Relaxed structures from a DFT study of these cases:
- a Zn vacancy with added 2 H near the interface of amorphous Al2O3 on amorphous InGaZn4O7
- a Zn vacancy near the interface of amorphous Al2O3 on amorphous InGaZn4O7

They can include metastable forms and reference structures, such as a clean host or a free molecule. Learned potentials proposed many of the starting structures, and made any amorphous part.

A periodic cell (Al52Ga11H2In11O155Zn43), relaxed in r2SCAN:
274
Lattice="11 0 0 0 11 0 0 0 25.5228" pbc="T T T"
O 2.175 0.318 -0.001
Al 3.617 1.349 0.057
Zn 3.563 4.39 0.051
Zn 0.55 1.324 0.2
O 5.517 3.886 0.176
O 8.559 7.744 0.171
Al 10.677 4.574 0.356
Zn 2.244 6.959 0.38
Zn 5.083 8.625 0.383
Ga 6.643 0.492 0.515
Zn 10.514 7.903 0.459
O 7 9.722 0.579
In 7.558 5.804 0.671
O 3.202 8.832 0.795
Zn 8.623 2.29 1.431
O 2.993 5.595 1.447
O 6.005 7.188 1.428
O 3.96 1.861 1.715
O 10.428 1.544 1.833
O 6.876 1.354 2.124
O 7.767 3.967 2.076
O 10.853 4.461 2.147
O 0.868 7.593 2.101
In 7.746 8.438 2.116
In 5.708 3.184 2.279
Zn 4.463 6.508 2.394
Zn 1.351 5.694 2.587
O 8.682 6.583 2.567
Zn 2.365 8.879 2.64
Zn 10.743 10.878 2.789
O 9.547 9.358 2.918
O 1.686 10.662 3.043
Ga 3.057 0.936 3.064
Zn 0.341 2.76 3.162
O 4.893 4.871 3.333
Zn 10.477 7.679 3.552
O 3.804 7.896 3.634
O 6.949 9.571 3.642
In 8.951 4.807 3.652
Zn 6.319 0.606 3.849
O 2.168 2.42 3.808
O 4.414 10.967 3.829
O 5.489 2.499 4.395
O 1.978 5.445 4.44
Zn 5.272 8.943 4.451
Ga 8.657 10.007 4.569
O 10.21 3.332 4.71
In 3.451 3.823 4.665
O 10.298 0.146 4.779
Zn 5.76 5.744 4.847
O 0.926 8.352 4.857
O 9.982 6.256 5.034
Zn 2.606 7.286 5.084
Zn 1.024 10.297 5.239
O 7.686 0.421 5.342
O 7.583 5.003 5.305
O 6.375 7.369 5.597
Zn 4.34 0.524 5.703
In 0.409 4.799 5.731
O 8.951 8.596 5.701
Zn 9.454 1.57 5.88
Ga 8.151 6.852 5.947
O 4.668 4.641 6.102
O 2.479 0.235 6.168
In 6.471 3.23 6.19
O 5.095 9.75 6.218
O 1.875 3.564 6.642
In 10.743 7.933 6.622
O 3.282 7.725 6.832
Zn 6.701 10.761 6.914
O 5.454 1.435 7.046
Zn 1.565 1.64 7.016
O 8.223 2.438 7.131
Zn 5.395 8.143 7.257
O 0.637 6.14 7.415
O 0.801 9.503 7.415
Zn 2.871 9.599 7.374
O 10.745 1.457 7.567
O 8.898 6.968 7.738
Zn 4.691 5.103 7.974
O 6.244 3.998 8.244
Zn 2.398 6.791 8.23
O 6.831 9.576 8.434
Zn 9.741 2.824 8.515
Ga 2.018 3.838 8.499
O 5.552 6.746 8.539
Zn 4.289 1.181 8.569
Zn 0.058 10.813 8.598
Zn 7.033 2.3 8.771
Zn 10.238 5.652 8.779
O 2.63 2.129 8.873
O 3.896 10.287 8.909
Zn 7.24 5.547 9.01
O 3.131 5.134 9.151
O 8.819 4.421 9.273
O 0.432 3.978 9.379
In 8.336 8.438 9.354
O 9.601 10.073 9.742
O 2.208 7.784 9.819
O 5.733 1.368 9.946
Zn 5.712 10.199 10.025
O 8.607 1.992 10.063
O 1.243 10.999 10.188
O 10.396 6.937 10.343
O 7.492 6.935 10.437
Zn 5.548 7.26 10.413
In 2.877 9.599 10.659
Ga 8.603 0.329 10.827
H 9.861 6.337 10.944
In 2.225 1.711 10.959
Ga 8.482 3.661 11.071
Ga 1.077 7.238 11.116
Zn 3.503 5.1 11.233
O 4.761 8.819 11.248
O 6.661 3.927 11.302
Zn 0.483 4.326 11.339
O 7.235 10.243 11.268
Ga 5.479 2.491 11.376
Zn 10.933 10.152 11.384
O 3.764 3.185 11.511
O 3.488 0.284 11.821
O 9.695 4.865 11.765
O 1.722 5.754 12.048
O 4.955 6.122 11.97
O 1.112 8.815 12.043
O 9.783 0.393 12.234
O 0.77 2.605 12.154
Zn 6.607 5.387 12.694
H 8.964 7.716 12.805
O 8.454 2.62 12.857
O 9.263 8.644 12.87
Zn 4.727 7.809 12.999
Zn 7.552 9.6 13.03
O 5.676 1.612 13.095
Ga 10.19 2.015 13.142
Al 4.146 0.548 13.408
Zn 9.683 5.337 13.658
O 8.023 6.258 13.677
Zn 0.011 8.624 13.713
O 2.976 7.556 13.856
Zn 4.325 3.313 14.016
Al 1.99 6.081 14.036
Ga 7.117 2.459 14.105
Zn 1.589 2.691 14.143
O 6.302 8.32 14.138
O 2.723 4.443 14.216
O 0.207 6.709 14.201
O 3.228 1.7 14.261
O 10.523 3.768 14.345
O 6.183 4.101 14.293
O 4.215 10.005 14.34
O 0.193 1.28 14.442
O 7.158 10.646 14.626
O 1.236 9.665 14.824
Al 2.847 8.94 14.934
Al 7.559 7.316 15.011
Al 5.745 9.771 15.297
Al 0.352 0.019 15.568
O 7.796 1.898 15.751
O 9.036 7.815 15.892
O 9.7 10.423 15.947
Al 8.112 0.188 15.973
Al 5.885 4.786 16.033
O 4.329 5.711 16.002
O 1.786 6.012 15.962
Al 0.146 6.727 16.037
O 4.59 3.264 16.138
Al 10.736 3.788 16.073
Al 2.949 4.447 16.131
O 1.479 3.263 16.24
O 6.796 6.384 16.268
O 5.3 0.164 16.576
O 10.088 5.422 16.581
O 3.18 8.428 16.578
O 6.354 8.908 16.724
O 7.387 4.161 16.96
Al 9.728 8.979 16.984
O 0.892 0.538 17.078
Al 4.825 1.803 17.097
O 0.333 8.211 17.056
O 9.848 2.868 17.224
Al 3.511 6.494 17.417
Al 1.6 2.012 17.522
Al 7.959 2.546 17.513
Al 8.523 5.392 17.524
O 7.728 0.024 17.723
Al 6.409 7.468 17.821
Al 1.922 8.663 17.825
O 3.272 1.552 17.933
O 3.051 4.734 17.922
Al 6.071 10.261 17.999
O 6.158 2.342 18.196
O 5.011 6.563 18.453
O 7.771 6.61 18.587
O 2.414 7.206 18.625
O 9.473 9.441 18.68
O 2.218 10.043 18.843
O 1.084 2.95 18.921
O 8.78 1.913 19.087
Al 10.191 3.087 19.09
O 9.158 4.582 19.077
O 5.974 8.832 19.099
Al 8.933 0.152 19.244
O 5.078 0.148 19.34
Al 3.318 0.361 19.251
Al 2.497 4.188 19.48
Al 5.734 3.095 19.717
O 3.932 3.106 20.101
O 6.447 4.689 20.058
O 1.127 5.3 20.073
Al 5.185 5.928 20.092
O 0.723 8.415 20.15
Al 9.996 8.504 20.07
Al 8.182 5.622 20.152
O 10.668 0.26 20.269
Al 2.015 6.966 20.338
Al 1.175 10.149 20.425
O 9.346 6.986 20.475
O 3.56 5.579 20.642
Al 5.029 8.643 20.584
O 7.748 10.815 20.561
O 2.437 0.431 20.795
Al 6.096 0.348 20.877
O 10.52 3.039 20.94
O 3.299 8.338 20.989
O 5.899 2.075 21.152
O 5.845 7.156 21.201
Al 0.56 4.368 21.429
O 9.511 9.187 21.649
Al 10.735 1.44 21.671
O 5.29 9.985 21.674
Al 4.248 2.632 21.847
O 8.362 5.544 22.029
O 2.176 3.761 22.052
O 1.822 6.64 22.15
Al 9.023 7.293 22.197
Al 8.4 10.487 22.231
O 0.947 10.064 22.367
O 9.228 1.132 22.529
Al 3.274 5.335 22.516
Al 2.342 0.318 22.589
O 3.954 1.148 22.776
O 4.705 4.083 22.82
Al 2.962 8.069 22.762
O 1.057 1.615 22.943
O 6.83 0.323 23.002
O 10.777 4.813 22.973
O 7.626 7.934 23.012
Al 5.966 7.215 23.092
O 4.201 6.827 23.171
Al 8.946 4.579 23.348
O 10.429 7.493 23.286
O 7.543 3.376 23.404
Al 10.611 9.309 23.386
Al 5.062 10.563 23.398
O 3.25 9.845 23.502
Al 7.894 1.659 23.56
Al 0.81 6.355 23.672
Al 1.639 3.261 23.783
O 8.959 9.948 23.901
Al 6.031 4.213 24.005
O 2.271 5.088 24.1
O 5.746 8.863 24.1
O 6.529 5.875 24.215
O 1.93 7.863 24.241
Al 7.698 8.883 24.559
O 3.018 2.735 24.769
Al 2.117 9.567 25.027
O 5.044 0.412 25.093
O 0.389 3.155 25.114
O 9.067 4.725 25.133
O 0.292 9.54 25.1
O 8.016 1.471 25.286
O 0.335 6.143 25.441

A periodic cell (Al52Ga11H2In11O155Zn43), relaxed in r2SCAN:
274
Lattice="11 0 0 0 11 0 0 0 25.5228" pbc="T T T"
O 2.196 0.316 0.004
Al 3.639 1.345 0.068
Zn 3.592 4.391 0.052
Zn 0.572 1.323 0.201
O 5.541 3.88 0.176
O 8.586 7.747 0.169
Al 10.696 4.574 0.354
Zn 2.266 6.959 0.381
Zn 5.108 8.619 0.383
Ga 6.662 0.485 0.522
Zn 10.537 7.903 0.46
O 7.021 9.715 0.582
In 7.58 5.799 0.672
O 3.228 8.832 0.795
Zn 8.651 2.265 1.441
O 3.019 5.594 1.444
O 6.026 7.183 1.428
O 3.993 1.837 1.73
O 10.457 1.523 1.839
O 6.906 1.33 2.138
O 7.794 3.944 2.07
O 10.881 4.451 2.143
O 0.9 7.585 2.102
In 7.776 8.429 2.118
In 5.739 3.163 2.284
Zn 4.493 6.493 2.398
O 8.69 6.56 2.547
Zn 1.381 5.681 2.586
Zn 2.405 8.864 2.644
Zn 10.778 10.86 2.804
O 9.583 9.333 2.935
Ga 3.099 0.914 3.089
O 1.723 10.643 3.062
Zn 0.372 2.746 3.161
O 4.904 4.844 3.329
In 8.977 4.79 3.639
Zn 10.52 7.663 3.558
O 3.838 7.882 3.642
O 6.99 9.557 3.653
O 2.195 2.397 3.815
Zn 6.359 0.588 3.877
O 4.45 10.949 3.867
O 5.539 2.477 4.4
O 2.003 5.429 4.439
Zn 5.32 8.91 4.469
Ga 8.695 9.977 4.59
O 10.235 3.315 4.701
In 3.467 3.805 4.672
O 10.337 0.12 4.792
Zn 5.777 5.709 4.841
O 0.954 8.332 4.873
O 10.005 6.243 5.013
Zn 2.636 7.269 5.088
Zn 1.068 10.275 5.245
O 7.605 4.977 5.286
O 7.729 0.386 5.378
O 6.39 7.336 5.58
In 0.425 4.783 5.725
O 8.969 8.568 5.738
Zn 4.395 0.468 5.754
Zn 9.487 1.547 5.887
Ga 8.162 6.816 5.946
O 4.69 4.609 6.106
O 2.52 0.201 6.197
In 6.511 3.209 6.181
O 5.184 9.717 6.243
O 1.885 3.541 6.638
In 10.764 7.902 6.63
O 3.306 7.717 6.833
Zn 1.592 1.613 7.024
Zn 6.79 10.68 6.969
O 5.527 1.395 7.081
O 8.271 2.445 7.129
Zn 5.428 8.105 7.268
O 0.661 6.117 7.404
O 0.807 9.477 7.438
Zn 2.865 9.565 7.419
O 10.771 1.447 7.581
O 8.852 6.854 7.736
Zn 4.72 5.061 7.984
O 6.294 3.984 8.229
Zn 2.418 6.782 8.233
Zn 9.751 2.815 8.52
Ga 2.03 3.825 8.489
O 5.565 6.713 8.541
O 6.953 9.495 8.495
Zn 4.306 1.148 8.573
Zn 0.062 10.798 8.606
Zn 7.022 2.246 8.734
Zn 10.271 5.665 8.825
O 2.656 2.12 8.864
O 3.934 10.256 8.918
Zn 7.289 5.556 8.954
O 3.146 5.117 9.139
O 8.847 4.397 9.339
O 0.453 3.969 9.395
In 8.497 8.313 9.46
O 2.287 7.764 9.835
O 9.626 10.073 9.778
O 5.732 1.361 9.952
Zn 5.768 10.141 10.006
O 8.595 1.957 10.051
O 1.273 0.004 10.181
O 10.355 7.028 10.224
Zn 5.552 7.245 10.406
O 7.477 6.861 10.487
In 2.907 9.59 10.682
Ga 8.602 0.301 10.83
In 2.231 1.719 10.95
Ga 8.422 3.6 11.046
Ga 0.979 7.287 11.009
Zn 3.474 5.136 11.218
H 9.579 5.758 11.224
O 6.632 3.921 11.318
Zn 0.536 4.362 11.33
O 4.794 8.814 11.257
O 7.214 10.28 11.319
Ga 5.449 2.488 11.365
Zn 10.96 10.191 11.39
O 3.743 3.205 11.507
O 3.494 0.298 11.829
O 9.664 4.93 11.772
O 1.678 5.813 12.019
O 4.933 6.123 11.979
O 1.121 8.826 12.017
O 0.752 2.635 12.131
O 9.784 0.411 12.244
Zn 6.606 5.423 12.666
O 8.491 2.696 12.837
H 8.987 7.742 12.77
O 9.27 8.67 12.866
Zn 4.728 7.814 12.998
Zn 7.546 9.599 13.049
O 5.687 1.637 13.097
Ga 10.204 2.019 13.13
Al 4.157 0.57 13.412
O 8.021 6.281 13.678
Zn 0.033 8.648 13.685
Zn 9.681 5.4 13.753
O 2.978 7.583 13.855
Zn 4.336 3.348 13.999
Al 1.985 6.114 14.005
Ga 7.128 2.497 14.084
Zn 1.603 2.726 14.129
O 6.294 8.33 14.15
O 2.728 4.477 14.192
O 0.207 6.743 14.211
O 3.238 1.734 14.25
O 10.543 3.816 14.325
O 6.198 4.131 14.283
O 4.219 10.032 14.348
O 0.203 1.325 14.451
O 7.16 10.654 14.636
O 1.244 9.694 14.808
Al 2.853 8.964 14.933
Al 7.557 7.341 15.018
Al 5.745 9.789 15.307
Al 0.364 0.044 15.559
O 7.822 1.92 15.72
O 9.03 7.846 15.896
O 9.714 10.449 15.94
Al 8.125 0.209 15.963
Al 5.897 4.802 16.028
O 4.345 5.735 15.996
O 1.799 6.029 15.952
Al 0.171 6.749 16.046
O 4.604 3.286 16.127
Al 10.753 3.807 16.06
Al 2.959 4.479 16.117
O 1.495 3.286 16.227
O 6.817 6.396 16.278
O 5.31 0.184 16.579
O 10.094 5.445 16.562
O 3.186 8.449 16.576
O 6.354 8.923 16.73
O 7.404 4.172 16.946
Al 9.738 9.004 16.978
O 0.916 0.556 17.067
Al 4.839 1.826 17.09
O 0.345 8.234 17.054
O 9.866 2.885 17.208
Al 3.53 6.514 17.416
Al 1.62 2.033 17.509
Al 7.979 2.561 17.5
Al 8.525 5.415 17.512
O 7.742 0.046 17.714
Al 6.424 7.489 17.83
Al 1.935 8.682 17.829
O 3.288 1.573 17.929
O 3.066 4.753 17.911
Al 6.085 10.282 18.002
O 6.175 2.36 18.187
O 5.025 6.583 18.456
O 7.784 6.626 18.592
O 2.427 7.22 18.622
O 9.487 9.459 18.676
O 2.235 10.062 18.842
O 1.1 2.969 18.907
O 8.802 1.929 19.075
Al 10.21 3.104 19.081
O 9.175 4.597 19.062
O 5.997 8.852 19.105
Al 8.95 0.17 19.241
O 5.094 0.167 19.342
Al 3.335 0.383 19.25
Al 2.517 4.203 19.471
Al 5.752 3.105 19.713
O 3.948 3.117 20.093
O 6.466 4.699 20.052
O 1.148 5.309 20.072
Al 8.204 5.632 20.147
Al 5.205 5.938 20.092
O 0.74 8.43 20.143
Al 10.012 8.517 20.065
O 10.684 0.273 20.267
Al 2.034 6.977 20.338
Al 1.192 10.163 20.425
O 9.37 6.995 20.47
O 3.579 5.587 20.639
Al 5.048 8.653 20.587
O 7.766 10.834 20.558
O 2.453 0.446 20.795
Al 6.113 0.361 20.883
O 10.542 3.049 20.932
O 3.317 8.345 20.988
O 5.914 2.088 21.15
O 5.865 7.165 21.201
Al 0.585 4.374 21.429
O 9.526 9.196 21.645
Al 10.754 1.452 21.67
O 5.307 9.995 21.674
Al 4.26 2.642 21.843
O 8.386 5.548 22.022
O 2.201 3.763 22.052
O 1.842 6.646 22.149
Al 9.046 7.299 22.193
Al 8.421 10.498 22.229
O 0.965 10.072 22.365
O 9.248 1.142 22.531
Al 3.296 5.341 22.516
Al 2.362 0.326 22.589
O 3.973 1.157 22.775
O 4.723 4.088 22.82
Al 2.983 8.075 22.762
O 1.077 1.623 22.943
O 6.849 0.333 22.996
O 10.8 4.818 22.971
O 7.649 7.933 23.014
Al 5.987 7.219 23.093
O 4.221 6.832 23.169
Al 8.967 4.584 23.344
O 10.451 7.5 23.282
O 7.565 3.38 23.403
Al 10.631 9.316 23.386
Al 5.081 10.568 23.4
O 3.268 9.851 23.501
Al 7.914 1.664 23.565
Al 0.83 6.359 23.671
Al 1.663 3.264 23.787
O 8.977 9.954 23.898
Al 6.051 4.214 24.005
O 2.293 5.089 24.099
O 5.768 8.868 24.098
O 6.547 5.877 24.214
O 1.952 7.865 24.242
Al 7.722 8.884 24.56
O 3.036 2.733 24.783
Al 2.139 9.568 25.03
O 5.066 0.414 25.093
O 0.407 3.154 25.113
O 9.09 4.73 25.128
O 0.313 9.542 25.1
O 8.031 1.468 25.289
O 0.356 6.143 25.439

A periodic cell (Al52Ga11H2In11O155Zn43), relaxed in r2SCAN:
274
Lattice="11 0 0 0 11 0 0 0 25.5228" pbc="T T T"
Al 3.62 1.337 0.022
Zn 3.562 4.38 0.052
Zn 0.552 1.294 0.235
O 5.518 3.885 0.167
O 8.567 7.732 0.165
Al 10.668 4.554 0.346
Zn 2.236 6.958 0.387
Zn 5.075 8.607 0.369
Ga 6.633 0.458 0.5
Zn 10.509 7.887 0.484
O 6.997 9.693 0.578
In 7.529 5.773 0.665
O 3.196 8.819 0.776
Zn 8.632 2.208 1.431
O 2.976 5.577 1.438
O 5.97 7.176 1.398
O 3.964 1.833 1.684
O 10.429 1.484 1.857
O 7.765 3.87 2.037
O 6.862 1.302 2.114
O 10.839 4.424 2.138
O 0.865 7.577 2.119
In 7.739 8.401 2.121
In 5.706 3.138 2.274
Zn 4.455 6.479 2.382
O 8.546 6.492 2.505
Zn 1.335 5.67 2.579
Zn 2.392 8.87 2.639
O 1.711 10.651 2.899
Zn 10.786 10.83 2.879
Ga 3.065 0.902 3.036
O 9.544 9.317 2.951
Zn 0.358 2.711 3.162
O 4.886 4.83 3.306
In 8.974 4.731 3.559
Zn 10.543 7.711 3.621
O 3.796 7.861 3.633
O 6.947 9.521 3.665
Zn 6.331 0.52 3.815
O 2.182 2.385 3.79
O 4.412 10.919 3.809
O 5.434 2.44 4.405
O 1.971 5.411 4.42
Zn 5.253 8.898 4.479
Ga 8.661 9.95 4.607
O 10.223 3.274 4.708
In 3.447 3.8 4.653
O 10.334 0.075 4.848
Zn 5.735 5.744 4.812
O 9.984 6.185 4.896
O 0.896 8.324 4.952
Zn 2.57 7.258 5.082
O 7.559 4.91 5.171
O 7.718 0.429 5.301
Zn 0.983 10.222 5.532
Zn 4.398 0.613 5.643
O 6.439 7.329 5.564
In 0.398 4.783 5.71
O 8.938 8.505 5.707
Ga 8.203 6.696 5.823
Zn 9.497 1.565 5.87
O 4.672 4.636 6.077
O 2.553 0.214 6.221
In 6.493 3.244 6.153
O 5.144 9.78 6.218
O 1.863 3.543 6.631
In 10.654 7.896 6.74
O 3.297 7.692 6.782
O 5.481 1.495 7.049
Zn 6.791 10.905 6.952
Zn 1.621 1.61 7.086
O 8.251 2.422 7.136
Zn 3.317 9.568 7.234
Zn 5.978 8.318 7.3
O 0.672 6.119 7.4
O 0.725 9.475 7.462
O 10.786 1.451 7.621
O 8.878 6.58 7.577
Zn 4.774 5.22 7.908
O 6.342 4.099 8.179
Zn 2.391 6.891 8.208
O 6.951 9.694 8.411
Zn 9.75 2.817 8.514
Ga 2.067 3.907 8.453
O 5.7 6.822 8.47
Zn 4.336 1.213 8.573
Zn 0.062 10.782 8.652
Zn 7.033 2.381 8.761
Zn 7.435 5.7 8.772
Zn 10.293 5.651 8.802
O 2.71 2.212 8.88
O 3.985 10.334 8.905
O 3.199 5.195 9.087
O 0.518 4.018 9.427
O 8.874 4.396 9.383
O 2.385 7.775 9.88
O 5.788 1.406 9.968
O 9.752 10.082 9.957
Zn 5.876 10.219 9.957
O 8.618 1.962 10.078
O 1.324 0.102 10.194
Zn 5.449 7.406 10.239
O 10.454 6.952 10.314
O 7.435 6.825 10.575
In 2.946 9.679 10.615
In 8.804 8.336 10.652
Ga 8.675 0.336 10.879
In 2.283 1.814 10.946
Ga 8.461 3.598 11.067
Zn 3.499 5.182 11.124
Ga 1.094 7.32 11.07
H 9.731 5.742 11.214
O 4.845 8.934 11.229
O 6.669 3.941 11.306
Zn 0.594 4.375 11.349
O 7.384 10.121 11.31
Ga 5.479 2.527 11.381
Zn 0.122 10.408 11.542
O 3.792 3.276 11.553
O 3.521 0.369 11.823
O 9.699 4.945 11.816
O 4.902 6.247 11.843
O 1.164 8.887 12.024
O 1.728 5.824 12.057
Zn 6.744 5.751 12.07
O 0.796 2.664 12.185
O 9.794 0.484 12.352
O 9.239 8.494 12.75
O 8.491 2.73 12.854
Zn 4.722 7.884 12.941
O 5.734 1.65 13.091
Ga 10.22 2.125 13.214
Zn 7.716 9.595 13.164
Al 4.199 0.589 13.403
Zn 10.933 8.637 13.621
Zn 9.776 5.518 13.718
O 7.855 6.019 13.812
O 3.007 7.588 13.853
Zn 4.385 3.405 13.984
Al 2.039 6.112 14.019
Ga 7.147 2.497 14.107
H 7.332 5.207 14.14
O 6.297 8.319 14.125
Zn 1.674 2.688 14.152
O 2.746 4.465 14.219
O 0.244 6.747 14.235
O 3.325 1.755 14.282
O 10.481 3.844 14.345
O 4.217 10.034 14.317
O 6.265 4.129 14.386
O 0.231 1.366 14.499
O 7.144 10.654 14.647
O 1.192 9.68 14.757
Al 2.821 8.986 14.901
Al 7.485 7.368 15.067
Al 5.722 9.778 15.304
Al 0.35 0.03 15.55
O 7.833 1.911 15.741
O 8.995 7.862 15.838
O 9.697 10.445 15.931
Al 8.108 0.2 15.984
O 4.337 5.712 16.024
O 1.836 6.026 15.974
Al 10.753 3.804 16.069
Al 2.97 4.441 16.14
Al 5.874 4.769 16.111
Al 0.223 6.736 16.07
O 1.491 3.272 16.235
O 4.6 3.277 16.161
O 6.779 6.378 16.293
O 3.158 8.503 16.549
O 5.303 0.159 16.577
O 10.113 5.458 16.582
O 6.357 8.892 16.71
O 7.411 4.17 16.992
O 0.33 8.233 17.042
Al 9.718 8.989 16.959
O 0.916 0.52 17.061
Al 4.827 1.799 17.099
O 9.864 2.896 17.222
Al 3.504 6.473 17.434
Al 1.607 2.003 17.515
Al 7.976 2.55 17.518
Al 8.56 5.386 17.557
O 7.728 0.018 17.722
Al 6.406 7.463 17.839
Al 1.93 8.698 17.816
O 3.278 1.547 17.931
O 3.049 4.725 17.933
Al 6.072 10.261 18.005
O 6.17 2.338 18.188
O 5.008 6.553 18.463
O 7.783 6.61 18.591
O 2.405 7.222 18.604
O 9.474 9.432 18.663
O 1.092 2.935 18.916
O 2.224 10.054 18.856
O 8.801 1.905 19.07
Al 10.21 3.083 19.096
O 9.178 4.58 19.094
O 5.969 8.825 19.089
Al 8.945 0.144 19.246
O 5.088 0.151 19.343
Al 3.325 0.372 19.27
Al 2.505 4.177 19.499
Al 5.742 3.079 19.718
O 6.453 4.676 20.05
O 3.939 3.083 20.097
O 1.122 5.294 20.059
Al 5.186 5.908 20.101
O 0.724 8.415 20.141
Al 9.997 8.498 20.061
Al 8.187 5.616 20.165
O 10.668 0.254 20.262
Al 2.007 6.964 20.326
Al 1.177 10.147 20.434
O 9.358 6.975 20.471
O 7.753 10.805 20.549
O 3.556 5.558 20.629
Al 5.024 8.626 20.577
O 2.436 0.43 20.808
Al 6.107 0.338 20.899
O 10.526 3.033 20.935
O 3.297 8.316 20.974
O 5.908 2.067 21.153
O 5.851 7.144 21.191
Al 0.558 4.371 21.428
O 9.51 9.176 21.637
Al 10.737 1.434 21.671
O 5.285 9.966 21.661
Al 4.253 2.616 21.848
O 2.175 3.756 22.035
O 8.365 5.536 22.024
O 1.817 6.626 22.137
Al 9.03 7.288 22.193
Al 8.406 10.473 22.224
O 0.937 10.064 22.371
O 9.226 1.123 22.517
Al 3.268 5.32 22.511
Al 2.337 0.313 22.606
O 3.959 1.133 22.774
O 4.705 4.074 22.805
Al 2.962 8.05 22.753
O 1.056 1.618 22.931
O 6.827 0.311 22.967
O 10.774 4.8 22.973
O 7.629 7.924 23.004
Al 5.969 7.205 23.087
O 4.202 6.81 23.154
Al 8.94 4.569 23.346
O 10.433 7.483 23.279
O 7.54 3.362 23.393
Al 10.613 9.296 23.397
Al 5.056 10.532 23.388
Al 7.888 1.645 23.548
O 3.251 9.818 23.479
Al 0.811 6.344 23.674
Al 1.633 3.25 23.78
O 8.958 9.938 23.893
Al 6.027 4.201 23.996
O 2.263 5.076 24.089
O 5.747 8.849 24.086
O 6.532 5.861 24.195
O 1.929 7.843 24.23
Al 7.707 8.864 24.561
O 3.031 2.735 24.745
Al 2.113 9.549 25.014
O 5.043 0.387 25.07
O 0.395 3.13 25.124
O 9.063 4.715 25.122
O 0.291 9.516 25.105
O 8.003 1.437 25.268
O 2.174 0.316 25.428
O 0.333 6.127 25.445
